Relaxed surfaces of Li2MoN2 (P63/mmc)

Miller indices refer to the conventional cell with roughly a = 3.0 Å, c = 11.0 Å. A slab's termination, or an adsorbate's site, needn't be the most stable one. Unless it was free, the lattice is the bulk crystal's, which may come from another functional.

A (0001) slab (4 Li, 2 Mo and 4 N atoms), relaxed in r2SCAN with the first 4 atoms held:
10
Lattice="2.956 0 0 -1.478 2.56 0 0 0 24.5638" pbc="T T F"
N 0 1.707 10.698
Li 1.478 0.853 11.529
Li 0 1.707 13.035
N 1.478 0.853 13.865
Li 1.478 0.853 7.224
N 0 1.707 8.144
Mo 0 0 9.408
Mo 0 0 15.156
N 1.478 0.853 16.42
Li 0 1.707 17.339
